Relaxed surfaces of CaCuP (P63/mmc)

Miller indices refer to the conventional cell with roughly a = 4.0 Å, c = 7.8 Å. A slab's termination, or an adsorbate's site, needn't be the most stable one. Unless it was free, the lattice is the bulk crystal's, which may come from another functional.

A (10-12) slab (10 Ca, 10 Cu and 10 P atoms), relaxed in r2SCAN:
30
Lattice="4.0101 0 0 0 10.5158 0 0 0 26.3192" pbc="T T F"
P 0 8.896 7.643
Cu 2.005 3.394 7.663
Ca 2.005 0.398 7.807
Ca 0 5.961 8.079
P 0 2.918 8.272
Cu 2.005 8.068 8.364
Cu 0 1.351 10.021
P 2.005 6.534 10.13
Ca 0 8.867 10.519
Ca 2.005 3.592 10.614
P 2.005 0.66 10.936
Cu 0 5.813 11.026
Cu 2.005 9.626 12.659
P 0 4.339 12.796
Ca 0 1.341 13.16
Ca 2.005 6.599 13.16
P 0 8.858 13.523
Cu 2.005 3.572 13.66
Cu 0 7.384 15.293
P 2.005 2.022 15.384
Ca 2.005 9.605 15.705
Ca 0 4.33 15.8
P 2.005 6.664 16.189
Cu 0 1.33 16.298
Cu 2.005 5.129 17.955
P 0 10.28 18.048
Ca 0 7.236 18.24
Ca 2.005 2.284 18.513
P 0 4.301 18.676
Cu 2.005 9.804 18.656

A (0001) slab (8 Ca, 8 Cu and 8 P atoms), relaxed in r2SCAN:
24
Lattice="4.0101 0 0 0 6.9457 0 0 0 30.8112" pbc="T T F"
Ca 0 0.109 7.837
Cu 0 4.571 9.339
P 2.005 5.773 9.327
Cu 2.005 1.206 9.515
P 0 2.312 9.61
Ca 2.005 3.498 11.404
Ca 0 6.925 11.456
P 2.005 1.153 13.439
Cu 0 2.316 13.399
P 0 4.634 13.429
Cu 2.005 5.788 13.43
Ca 0 0.015 15.416
Ca 2.005 3.458 15.396
Cu 2.005 1.157 17.413
P 0 2.32 17.372
Cu 0 4.63 17.381
P 2.005 5.785 17.382
Ca 2.005 3.494 19.355
Ca 0 6.92 19.407
P 2.005 1.161 21.201
Cu 0 2.267 21.296
P 0 4.645 21.484
Cu 2.005 5.847 21.472
Ca 2.005 3.364 22.974

A (11-24) slab (16 Ca, 16 Cu and 16 P atoms), relaxed in r2SCAN:
48
Lattice="6.9457 0 0 0 11.2545 0 0 0 24.8665" pbc="T T F"
P 5.792 2.876 7.516
P 1.154 8.503 7.516
Ca 6.822 5.527 7.569
Ca 0.124 11.154 7.569
Cu 0.989 2.569 7.77
Cu 5.957 8.197 7.77
Cu 4.705 1.308 8.81
Cu 2.241 6.935 8.81
P 2.422 1.344 8.905
Ca 3.526 4.112 8.884
P 4.524 6.971 8.905
Ca 3.42 9.739 8.884
P 1.134 5.534 10.276
Cu 5.759 5.576 10.322
Cu 1.187 11.203 10.322
P 5.811 11.162 10.276
Ca 6.893 2.754 10.382
Ca 0.053 8.381 10.382
Ca 3.494 1.334 11.712
Cu 2.289 4.131 11.693
P 4.598 4.169 11.742
Ca 3.452 6.961 11.712
P 2.347 9.797 11.742
Cu 4.656 9.758 11.693
P 1.126 2.711 13.124
P 5.82 8.338 13.124
Cu 5.762 2.749 13.173
Ca 0.021 5.546 13.154
Cu 1.184 8.377 13.173
Ca 6.925 11.173 13.154
Cu 2.286 1.304 14.545
Ca 3.42 4.126 14.484
Cu 4.66 6.932 14.545
Ca 3.526 9.753 14.484
P 4.607 1.345 14.591
P 2.339 6.973 14.591
Ca 0.053 2.768 15.982
P 5.895 5.536 15.961
Ca 6.893 8.395 15.982
P 1.051 11.163 15.961
Cu 1.232 5.572 16.057
Cu 5.714 11.199 16.057
Cu 4.461 4.31 17.096
Cu 2.484 9.938 17.096
Ca 3.349 1.353 17.297
Ca 3.597 6.98 17.297
P 2.319 4.004 17.35
P 4.626 9.631 17.35

A (10-13) slab (20 Ca, 20 Cu and 20 P atoms), relaxed in r2SCAN:
60
Lattice="8.0202 0 0 2.005 13.0723 0 0 0 25.5078" pbc="T T F"
Ca 8.02 2.632 7.594
Cu 4.01 4.856 7.796
Cu 8.02 5.395 7.859
P 1.957 4.592 8.356
P 6.064 4.591 8.358
Ca 2.028 7.601 8.724
Ca 5.991 7.599 8.727
P 2.005 10.585 8.881
P 6.015 10.553 8.874
Cu 4.005 9.618 9.423
Cu 8.025 9.604 9.413
Ca 4.046 12.534 9.527
Ca 7.985 12.529 9.527
Cu 2.047 2.605 9.662
Cu 5.974 2.604 9.662
P 8.02 1.662 10.236
P 4.01 1.762 10.458
Ca 4.01 4.719 10.728
Ca 8.02 4.731 10.743
P 4.008 7.735 10.848
P 8.022 7.73 10.843
Cu 2.007 6.818 11.565
Cu 6.013 6.822 11.564
Ca 2.002 9.914 11.694
Ca 6.018 9.917 11.695
Cu 2.005 12.958 11.743
Cu 6.015 12.977 11.813
P 4.007 12.1 12.55
P 8.023 12.1 12.551
Ca 2.005 2.001 12.754
Ca 6.015 2.001 12.754
P 2.008 4.974 12.958
P 6.012 4.975 12.957
Cu 8.02 4.098 13.694
Cu 4.01 4.116 13.765
Ca 4.013 7.161 13.814
Ca 8.017 7.157 13.813
Cu 4.008 10.257 13.943
Cu 8.022 10.252 13.943
P 2.007 9.339 14.66
P 6.013 9.345 14.665
Ca 6.015 12.344 14.764
Ca 2.005 12.356 14.779
P 8.02 2.24 15.05
P 4.01 2.341 15.272
Cu 1.964 1.397 15.846
Cu 6.057 1.398 15.846
Ca 1.969 4.54 15.98
Ca 6.05 4.545 15.981
Cu 2.01 7.457 16.085
Cu 6.01 7.47 16.094
P 4.01 6.49 16.627
P 8.02 6.521 16.634
Ca 3.987 9.474 16.784
Ca 8.044 9.475 16.781
P 4.058 12.482 17.152
P 7.972 12.483 17.15
Cu 6.015 11.679 17.649
Cu 2.005 12.218 17.712
Ca 4.01 1.37 17.913
